Relaxed surfaces of ScAlO3 (R3c)

Miller indices refer to the conventional cell with roughly a = 5.0 Å, c = 13.3 Å. A slab's termination, or an adsorbate's site, needn't be the most stable one. Unless it was free, the lattice is the bulk crystal's, which may come from another functional.

A (01-12) slab (6 Al, 18 O and 6 Sc atoms), relaxed in r2SCAN with the first 10 atoms held:
30
Lattice="5.0681 0 0 0 5.2728 0 0 0 24.3583" pbc="T T F"
O 1.97 2.571 11.101
O 0.564 5.207 11.101
Sc 2.534 0.47 11.385
Sc 0 3.106 11.385
O 4.03 1.674 12.445
O 3.572 4.311 12.445
Al 0 0.207 12.968
Al 2.534 2.843 12.968
O 1.602 1.132 13.257
O 0.932 3.769 13.257
O 3.099 2.32 7.423
O 4.503 4.956 7.423
Sc 2.684 0.367 7.804
Sc 4.919 3.003 7.804
O 1.023 1.519 8.738
O 1.511 4.155 8.738
Al 0.056 0.041 9.316
Al 2.478 2.678 9.316
O 3.484 0.921 9.589
O 4.118 3.557 9.589
O 4.537 0.212 14.696
O 3.065 2.848 14.696
Sc 2.546 0.652 15.158
Sc 5.056 3.289 15.158
O 1.114 1.882 16.223
O 1.42 4.518 16.223
Al 4.977 0.442 16.49
Al 2.625 3.078 16.49
O 3.585 1.538 16.787
O 4.017 4.175 16.787

A (11-20) slab (10 Al, 30 O and 10 Sc atoms), relaxed in r2SCAN:
50
Lattice="5.2728 0 0 0.4015 7.3025 0 0 0 27.112" pbc="T T F"
O 4.485 0.06 7.675
O 1.011 3.939 7.699
O 2.36 1.758 7.894
Sc 0.336 1.869 8.33
Sc 0.651 5.767 8.449
Al 2.892 0.156 8.543
Al 2.571 3.531 8.554
O 2.875 5.517 8.751
O 4.197 3.041 9.402
O 1.064 0.247 9.471
O 1.652 3.139 10.079
O 3.622 0.279 10.183
O 5.393 5.4 10.401
Sc 3.298 5.71 10.931
Sc 3.09 2.064 11.043
Al 5.458 3.628 11.018
Al 0.441 7.291 11.032
O 5.2 1.778 11.587
O 3.757 3.935 11.918
O 1.891 6.729 12.052
O 4.515 6.723 12.516
O 1.117 3.917 12.643
O 2.576 1.754 12.994
Sc 0.473 2.044 13.554
Al 2.85 3.621 13.561
Sc 0.674 5.695 13.558
Al 3.051 7.272 13.551
O 2.777 5.405 14.118
O 0.916 0.265 14.469
O 4.314 3.072 14.596
O 1.69 3.078 15.06
O 3.557 0.284 15.194
O 5.401 5.429 15.525
Al 0.24 3.639 16.08
Sc 3.291 5.715 16.069
Al 5.659 7.279 16.094
Sc 3.097 2.059 16.181
O 5.193 1.749 16.711
O 3.823 3.93 16.928
O 1.853 6.79 17.033
O 1.265 3.898 17.641
O 4.398 6.693 17.71
O 2.674 1.866 18.361
Al 3.093 3.807 18.569
Al 2.772 7.182 18.558
Sc 0.45 2.115 18.663
Sc 0.537 5.521 18.782
O 2.561 5.409 19.218
O 0.811 0.288 19.413
O 4.686 3.711 19.437

A (10-14) slab (16 Al, 48 O and 16 Sc atoms), relaxed in r2SCAN with the first 32 atoms held:
80
Lattice="7.3135 0 0 0 10.1362 0 0 0 25.4297" pbc="T T F"
Sc 1.95 0 11.227
Sc 5.607 0 11.227
Sc 1.95 5.068 11.227
Sc 5.607 5.068 11.227
Al 3.516 2.534 11.577
Al 7.173 2.534 11.577
Al 3.516 7.602 11.577
Al 7.173 7.602 11.577
O 5.294 1.97 11.746
O 1.637 3.098 11.746
O 5.294 7.038 11.746
O 1.637 8.166 11.746
O 2.929 1.038 12.715
O 6.586 4.03 12.715
O 2.929 6.106 12.715
O 6.586 9.098 12.715
O 0.054 1.602 13.301
O 3.711 3.466 13.301
O 0.054 6.67 13.301
O 3.711 8.534 13.301
Sc 1.805 2.534 13.86
Sc 5.462 2.534 13.86
Sc 1.805 7.602 13.86
Sc 5.462 7.602 13.86
Al 3.372 0 14.209
Al 7.028 0 14.209
Al 3.372 5.068 14.209
Al 7.028 5.068 14.209
O 5.149 0.564 14.379
O 1.492 4.504 14.379
O 5.149 5.632 14.379
O 1.492 9.572 14.379
O 0.043 3.87 7.653
O 3.7 6.266 7.653
O 0.368 1.384 8.063
O 3.896 3.288 8.063
O 0.239 6.848 8.063
O 4.025 8.752 8.063
Sc 1.788 2.816 8.297
Sc 5.445 7.32 8.297
Sc 5.948 2.652 8.408
Sc 2.291 7.484 8.408
Al 3.743 4.921 8.867
Al 0.086 5.216 8.867
O 5.439 0.657 9.148
O 1.782 9.479 9.148
Al 0.046 0.036 9.152
O 1.867 4.663 9.168
O 5.523 5.473 9.168
Al 3.703 10.1 9.152
O 2.974 1.477 10.041
O 6.631 8.66 10.041
O 6.743 3.497 10.135
O 3.086 6.64 10.135
O 0.196 0.891 10.798
O 3.857 4.146 10.753
O 0.2 5.99 10.753
O 3.853 9.245 10.798
O 2.85 1.526 15.353
O 6.405 3.679 15.376
O 2.748 6.457 15.376
O 6.507 8.61 15.353
O 0.001 0.947 16.013
O 3.658 9.189 16.013
O 3.481 4.047 16.356
O 7.138 6.089 16.356
Sc 1.555 4.901 16.51
Sc 5.212 5.235 16.51
Sc 1.792 0.07 16.651
Al 6.848 2.517 16.665
Al 3.191 7.619 16.665
Sc 5.449 10.066 16.651
Al 3.502 2.308 16.856
Al 7.159 7.828 16.856
O 5.229 2.031 17.17
O 1.572 8.105 17.17
O 0.754 3.457 17.431
O 4.411 6.679 17.431
O 2.668 1.204 17.888
O 6.325 8.932 17.888

A (11-26) slab (28 Al, 84 O and 28 Sc atoms), relaxed in r2SCAN with the first 50 atoms held:
140
Lattice="8.7782 0 0 -2.9261 13.4054 0 0 0 26.5084" pbc="T T F"
Al 7.315 0.002 11.265
O 7.528 1.96 11.29
Al 0 3.354 11.265
Al 1.463 6.705 11.265
O 1.676 8.663 11.29
Al 2.926 10.057 11.265
O 4.115 2.04 11.359
O -1.737 8.743 11.359
O 1.524 2.319 11.6
O 4.45 9.021 11.6
O 2.987 6.523 12.338
O -2.865 13.225 12.338
Sc 5.852 2.35 12.425
Sc 7.315 5.702 12.425
Sc 0 9.053 12.425
Sc 1.463 12.404 12.425
O 2.652 0.098 12.579
O 6.065 0.178 12.648
O 5.578 6.801 12.579
O 0.213 6.881 12.648
Al 2.926 1.919 12.924
O 3.139 3.876 12.948
Al 4.389 5.27 12.924
Al 5.852 8.621 12.924
O 6.065 10.579 12.948
Al -1.463 11.973 12.924
O -0.274 3.956 13.017
O 2.652 10.659 13.017
O 5.913 4.235 13.258
O 0.061 10.937 13.258
O 4.45 1.736 13.996
O -1.402 8.439 13.996
Sc 0 0.915 14.083
Sc 1.463 4.266 14.083
Sc 2.926 7.618 14.083
Sc 4.389 10.969 14.083
O 7.041 2.015 14.237
O 1.189 8.717 14.237
O 1.676 2.094 14.306
O 4.602 8.797 14.306
Al 5.852 0.483 14.582
Al 7.315 3.835 14.582
O -1.25 5.792 14.606
Al 0 7.186 14.582
Al 1.463 10.537 14.582
O 1.676 12.495 14.606
O 4.115 5.872 14.675
O -1.737 12.575 14.675
O 1.524 6.151 14.917
O 4.45 12.853 14.917
O 1.814 1.664 7.124
O 4.74 8.367 7.124
Sc 3.048 0.159 7.538
Sc 5.974 6.862 7.538
O 1.369 4.876 7.652
O 4.295 11.579 7.652
O 4.97 0.719 7.931
O -0.882 7.422 7.931
Al 1.505 3.067 8.039
Al 4.431 9.77 8.039
O 6.917 4.94 8.055
O 1.065 11.643 8.055
O 4.561 5.505 8.218
O -1.291 12.208 8.218
Al 2.891 5.303 8.452
Al 5.817 12.006 8.452
Sc -0.232 5.479 8.869
Sc 2.694 12.182 8.869
O 2.966 3.527 8.96
O 5.892 10.23 8.96
Sc 7.256 1.823 9.122
Sc 1.404 8.526 9.122
O 0.156 2.942 9.231
O 3.082 9.644 9.231
O 5.633 2.894 9.376
Al 5.777 4.653 9.432
O -0.219 9.597 9.376
Al -0.075 11.356 9.432
O 8.423 0.013 9.588
O 3.028 0.544 9.575
Al 4.562 1.465 9.598
O 2.571 6.716 9.588
O 5.954 7.246 9.575
Al -1.29 8.168 9.598
O 5.952 0.415 10.127
O 0.1 7.118 10.127
Sc 1.436 0.421 10.694
O 7.334 4.678 10.657
Sc 4.362 7.124 10.694
O 1.482 11.381 10.657
Sc 2.911 3.764 10.894
O 1.193 4.853 10.942
O 4.592 5.013 10.92
Sc 5.837 10.466 10.894
O 4.119 11.556 10.942
O -1.261 11.716 10.92
Sc 4.381 2.796 15.661
O 0.065 3.693 15.702
Sc 5.84 6.171 15.718
Sc -1.471 9.499 15.661
O 2.991 10.396 15.702
Sc -0.012 12.874 15.718
O 6.016 4.004 15.877
O 0.164 10.706 15.877
O 2.686 3.917 15.977
O 5.612 10.62 15.977
Al 2.922 5.869 16.198
Al 5.848 12.571 16.198
O 0.165 1.001 16.325
O 5.622 1.111 16.323
Al 1.396 2.345 16.292
O 3.091 7.704 16.325
O -0.23 7.814 16.323
Al 4.322 9.048 16.292
O 2.994 1.337 16.611
O 5.92 8.039 16.611
O 4.386 5.389 17.362
O -1.466 12.092 17.362
Sc -0.072 4.59 17.55
Sc 2.854 11.293 17.55
O 6.936 5.801 17.561
O 1.084 12.503 17.561
Al 4.46 0.908 17.746
Al 5.847 4.234 17.676
O 1.772 5.748 17.679
Al -1.392 7.61 17.746
Al -0.006 10.936 17.676
O 4.698 12.451 17.679
Sc 7.191 1.236 17.788
Sc 1.339 7.939 17.788
O 4.531 2.904 17.961
O 1.257 3.054 18.007
O -1.321 9.607 17.961
O 4.183 9.757 18.007
Sc 2.905 4.086 18.149
Sc 5.831 10.789 18.149
O 7.256 3.283 18.221
O 1.404 9.986 18.221
O 5.751 0.651 18.896
O -0.101 7.354 18.896

A (1 0 -1 10) slab (18 Al, 54 O and 18 Sc atoms), relaxed in r2SCAN with the first 38 atoms held:
90
Lattice="5.0681 0 0 0 15.2737 0 0 0 26.0429" pbc="T T F"
Al 0 0.002 11.02
O 3.572 3.276 11.03
Al 2.534 7.639 11.02
O 4.03 10.913 11.03
Sc 0 6.048 11.231
Sc 2.534 13.685 11.231
O 0.932 4.211 11.31
O 1.602 11.848 11.31
O 3.098 5.933 11.827
O 4.504 13.57 11.827
Al 2.534 4.206 12.28
O 1.038 7.48 12.29
Al 0 11.843 12.28
O 1.496 15.117 12.29
Sc 0 2.615 12.492
Sc 2.534 10.252 12.492
O 4.136 0.779 12.571
O 3.466 8.415 12.571
O 1.97 2.501 13.087
O 0.564 10.137 13.087
Al 2.534 0.774 13.541
Al 0 8.41 13.541
O 4.03 4.047 13.551
O 3.572 11.684 13.551
O 1.602 4.983 13.831
Sc 2.534 6.82 13.752
O 0.932 12.62 13.831
Sc 0 14.456 13.752
O 4.504 6.705 14.348
O 3.098 14.342 14.348
O 1.038 0.615 14.811
Al 0 4.978 14.801
O 1.496 8.252 14.811
Al 2.534 12.615 14.801
Sc 2.534 3.387 15.013
Sc 0 11.024 15.013
O 3.466 1.55 15.092
O 4.136 9.187 15.092
O 3.371 6.722 7.594
O 4.231 14.359 7.594
O 1.97 0.728 7.918
O 0.564 8.365 7.918
Sc 0.058 0.802 8.264
Sc 2.476 8.439 8.264
O 4.179 2.552 8.483
O 3.423 10.189 8.483
Al 4.897 6.909 8.576
Al 2.705 14.546 8.576
O 1.596 3.581 8.771
Sc 2.646 5.206 8.778
O 0.938 11.218 8.771
Sc 4.956 12.843 8.778
O 4.587 5.212 9.286
O 3.015 12.849 9.286
Sc 2.598 2.043 9.646
Sc 5.004 9.68 9.646
Al 0.063 3.464 9.75
O 1.533 6.695 9.655
Al 2.471 11.101 9.75
O 1.001 14.332 9.655
O 3.548 0.093 9.968
O 4.054 7.73 9.968
O 0.626 1.651 10.371
O 1.908 9.288 10.371
O 0.612 3.274 15.616
O 1.922 10.911 15.616
O 3.605 4.808 15.992
O 3.997 12.445 15.992
Al 0.042 1.53 16.197
Al 2.493 9.167 16.197
O 1.04 5.789 16.347
Sc 5.006 7.534 16.348
O 1.494 13.426 16.347
Sc 2.596 15.171 16.348
O 3.046 7.511 16.757
O 4.556 15.148 16.757
O 1.629 1.399 17.349
Al 2.706 5.806 17.254
O 0.905 9.036 17.349
Al 4.896 13.443 17.254
Sc 0.046 4.383 17.587
Sc 2.488 12.02 17.587
O 4.244 2.488 17.693
O 3.359 10.125 17.693
Al 2.591 2.619 18.03
Al 5.011 10.256 18.03
O 1.98 4.201 18.223
O 0.554 11.837 18.223
O 4.133 5.82 18.333
O 3.469 13.457 18.333

A (21-31) slab (14 Al, 42 O and 14 Sc atoms), relaxed in r2SCAN with the first 30 atoms held:
70
Lattice="5.2728 0 0 -2.0342 11.2431 0 0 0 27.6207" pbc="T T F"
O 3.568 1.217 11.485
Al 0.207 4.703 11.635
O 1.875 7.984 11.941
Sc 3.106 3.161 11.992
O 2.972 10.443 12.329
O -0.761 8.088 12.388
Al 0.006 1.146 12.458
O 3.769 5.195 12.478
O -0.066 3.011 12.605
Sc 0.871 10.847 12.815
O 1.132 5.346 13.13
Al 3.044 8.832 13.281
O 1.474 0.87 13.587
Sc 0.671 7.289 13.638
O 4.11 0.973 14.034
O 2.571 3.328 13.975
Al 2.843 5.275 14.104
O 1.333 9.323 14.124
O 2.771 7.14 14.251
Sc 0.47 3.732 14.461
O -1.303 9.474 14.776
Al 2.642 1.717 14.927
O 4.311 4.998 15.233
Sc 0.269 0.175 15.284
O 0.135 7.457 15.621
O 1.674 5.101 15.679
Al 0.407 9.403 15.75
O 0.932 2.209 15.77
O 2.37 0.025 15.897
Sc 3.307 7.861 16.106
O -0.959 6.858 7.517
O 1.017 4.128 8.335
Sc 0.456 6.047 8.562
Al 3.113 7.426 8.594
O 2.379 2.096 9.005
O 1.448 7.951 8.97
O 4.535 0.376 9.144
Al 2.555 3.995 9.323
Sc 0.356 2.359 9.402
O 2.774 5.827 9.409
O -1.282 8.383 9.845
Al 2.936 0.681 9.933
O 4.204 3.699 10.221
Sc -1.749 10.389 10.338
O 0.102 6.283 10.631
Al 0.514 8.252 10.559
O 0.471 10.173 10.641
O 1.007 1.012 10.903
O 1.596 3.849 10.858
Sc 3.345 6.723 11.23
O 3.652 2.355 16.482
Al 0.168 5.877 16.462
O 1.871 9.155 16.786
Sc 3.006 4.244 17.205
Al 0.2 2.348 17.371
O 3.801 6.321 17.379
O -0.829 9.242 17.404
O 5.115 0.468 17.514
Sc 2.811 0.812 17.768
O -0.24 4.076 17.825
O 1.144 6.52 17.845
Al 2.827 9.934 18.136
O 1.756 2.446 18.295
Sc 0.642 8.407 18.691
O 1.243 10.479 18.919
Al 3.339 6.741 19.082
O 2.658 8.366 19.185
Sc 0.67 5.263 19.285
O 2.622 5.168 19.477
O -0.337 6.923 19.872

A (21-37) slab (18 Al, 54 O and 18 Sc atoms), relaxed in r2SCAN with the first 36 atoms held:
90
Lattice="8.8979 0 0 1.2054 8.8159 0 0 0 25.9988" pbc="T T F"
Al 1.328 1.392 10.976
O 4.703 2.642 11.017
Sc 2.927 3.929 10.998
O 6.798 4.521 10.973
O 6.587 0.323 11.086
O 5.878 7.356 11.182
O 2.519 0.078 11.579
Sc 4.489 0.682 11.62
Al 4.096 6.96 11.598
O 4.323 5.131 11.924
Al 5.658 3.713 12.22
Sc 7.257 6.251 12.242
O 2.23 6.843 12.217
O 2.019 2.645 12.329
O 9.033 4.963 12.261
O 9.002 0.862 12.425
Al 7.22 0.466 12.842
O 6.849 2.4 12.822
Sc 8.819 3.003 12.864
O 8.653 7.452 13.168
O 5.354 0.348 13.461
Al 1.09 6.035 13.464
O 4.465 7.285 13.505
Sc 2.689 8.572 13.486
O 6.349 4.966 13.573
O 4.434 3.183 13.669
Al 2.652 2.788 14.086
O 2.281 4.721 14.066
Sc 4.252 5.325 14.107
O 2.88 0.958 14.411
O 7.59 0.79 14.749
Sc 5.814 2.078 14.729
O 0.786 2.67 14.705
Al 5.42 8.356 14.708
O 1.781 7.287 14.817
O 8.764 5.505 14.913
O 3.26 1.299 7.578
O 9.034 1.656 7.676
O 2.281 7.412 7.729
Sc 1.89 2.689 7.765
O 2.864 4.414 7.793
Al 1.231 8.764 8.149
O 6.134 6.905 8.39
Sc 4.498 8.049 8.396
O 5.691 2.971 8.578
O 8.427 8.755 8.565
O 8.022 4.219 8.716
Al 2.501 5.877 8.65
Al 4.258 2.03 9.007
Sc 6.231 4.935 9.019
Sc 7.564 2.176 9.082
O 4.572 0.384 9.51
Al 7.146 7.955 9.617
O 2.519 2.347 9.729
O 3.761 6.605 9.72
O 0.615 0.181 9.838
O 1.529 5.201 9.988
O 8.223 6.568 10.302
Al 8.722 4.65 10.36
O 8.917 2.77 10.653
Sc 9.742 7.693 10.952
Sc 8.628 7.652 15.333
Al 6.986 5.072 15.356
O 6.638 7.143 15.539
O 7.209 3.16 15.718
Al 8.588 1.91 15.843
O 5.21 4.918 15.761
O 2.956 3.145 15.954
O 4.88 0.991 16.118
Sc 1.315 4.355 16.084
O 4.153 8.01 16.357
O 0.551 0.454 16.548
Sc 2.608 1.327 16.585
Al 2.52 7.351 16.594
O 2.741 5.575 16.916
O 7.474 5.265 17.184
O 9.226 2.95 17.263
Al 4.385 4.748 17.284
O 8.697 7.47 17.295
Al 6.813 6.873 17.467
Sc 7.245 3.436 17.81
Al 5.179 1.297 17.914
O 5.171 3.243 17.955
O 5.206 6.101 18.189
Sc 8.425 0.015 18.261
O 7.013 1.453 18.251
O 3.394 1.155 18.387
O 6.474 8.311 18.443
O 2.43 7.772 18.462
Sc 4.454 7.928 18.538

A (11-26) slab (14 Al, 42 O and 14 Sc atoms), relaxed in r2SCAN with the first 30 atoms held:
70
Lattice="7.3135 0 0 -3.5121 8.045 0 0 0 25.7703" pbc="T T F"
O -0.149 7.983 10.767
Sc -1.273 4.234 10.854
Sc 2.384 4.234 10.854
O 2.071 2.202 11.008
O 0.633 5.297 11.077
O 5.728 1.136 11.377
Al 0.294 1.725 11.352
Al 3.95 1.725 11.352
O 3.508 6.022 11.446
O 4.289 3.535 11.687
O -0.149 3.194 12.425
Sc -1.128 7.489 12.512
Sc 2.529 7.489 12.512
O 0.633 0.508 12.735
O -1.441 5.458 12.666
O 2.216 4.392 13.035
Al 0.438 4.98 13.011
Al 4.095 4.98 13.011
O 3.508 1.233 13.104
O 0.777 6.791 13.345
O 3.653 6.45 14.083
Sc -1.128 2.7 14.17
Sc 2.529 2.7 14.17
O 5.873 0.669 14.324
O 4.434 3.764 14.394
Al 0.438 0.191 14.669
Al 4.095 0.191 14.669
O -1.296 7.648 14.693
O -0.004 4.489 14.763
O 0.777 2.002 15.004
O 4.801 4.047 7.109
O -0.624 1.703 7.424
O 0.449 4.753 7.538
Sc -1.544 5.694 7.528
Sc 2.165 5.971 7.665
O 4.012 6.704 7.746
O 2.094 2.476 7.813
Al 0.381 3.015 7.934
Al 3.672 3.261 8.128
O -0.258 7.332 8.163
O 3.057 4.701 9.023
Sc 2.318 0.868 9.11
Sc 6.006 1.067 9.084
O 4.179 2.038 9.319
O 2.011 6.989 9.343
O -1.63 5.787 9.615
O -0.206 2.861 9.694
Al 3.935 6.531 9.71
Al 0.252 6.586 9.81
O 0.523 0.268 9.938
O 3.636 1.62 15.726
Sc 2.623 5.877 15.825
Sc -0.867 5.895 15.937
O 2.396 3.843 16.015
O 0.937 7.03 16.018
O -1.247 2.912 16.272
Al 4.265 3.445 16.371
O 3.664 7.814 16.376
Al 0.63 3.368 16.517
O 4.588 5.27 16.569
O 0.321 5.004 17.38
Al 4.333 6.72 17.622
Sc 2.83 1.268 17.7
Sc 6.02 1.476 17.689
O 0.797 2.062 17.797
O -1.302 7.213 17.798
Al 0.964 6.628 17.892
O 4.23 2.679 17.988
O 2.701 6.213 18.065
O 4.543 0.241 18.443
